Relaxed surfaces of Rh3Bi4 (C2/m)

Miller indices refer to the conventional cell with roughly a = 13.1 Å, b = 4.3 Å, c = 5.6 Å, beta = 105.0°. A slab's termination, or an adsorbate's site, needn't be the most stable one. Unless it was free, the lattice is the bulk crystal's, which may come from another functional.

A (001) slab (12 Bi and 9 Rh atoms), relaxed in r2SCAN+rVV10 with the first 7 atoms held:
21
Lattice="4.2104 0 0 2.1052 6.5056 0 0 0 29.3093" pbc="T T F"
Bi 2.105 3.781 12.867
Rh 4.21 5.724 12.879
Bi 4.21 0.775 13.64
Rh 4.21 3.251 14.655
Bi 4.21 5.727 15.67
Rh 4.21 0.778 16.43
Bi 2.105 2.721 16.442
Bi 2.105 2.025 7.216
Rh 4.21 3.834 7.498
Bi 2.105 5.516 7.872
Rh 4.21 1.46 8.987
Bi 4.21 3.918 10.113
Bi 2.105 0.946 10.731
Rh 2.105 5.527 10.679
Rh 2.105 0.975 18.631
Bi 2.105 5.556 18.578
Bi 4.21 2.584 19.196
Rh 4.21 5.042 20.322
Bi 2.105 0.986 21.437
Rh 4.21 2.668 21.811
Bi 2.105 4.478 22.093

A (20-1) slab (12 Bi and 9 Rh atoms), relaxed in r2SCAN+rVV10:
21
Lattice="4.2104 0 0 2.1052 7.4559 0 0 0 29.0621" pbc="T T F"
Bi 2.104 1.756 7.594
Bi 2.105 5.179 8.638
Rh 4.21 0.484 9.082
Rh 4.21 3.351 9.17
Rh 4.21 6.228 10.197
Bi 2.105 1.552 10.559
Bi 4.211 4.037 11.84
Bi 2.105 6.636 11.931
Rh 2.105 4.465 13.647
Bi 2.105 1.778 13.992
Rh 0 0 14.531
Bi 4.21 5.678 15.07
Rh 4.21 2.991 15.415
Bi 4.211 0.82 17.131
Bi 2.105 3.419 17.222
Bi 4.211 5.904 18.503
Rh 2.106 1.228 18.865
Rh 2.106 4.105 19.892
Rh 2.106 6.972 19.98
Bi 4.211 2.277 20.424
Bi 4.211 5.7 21.468
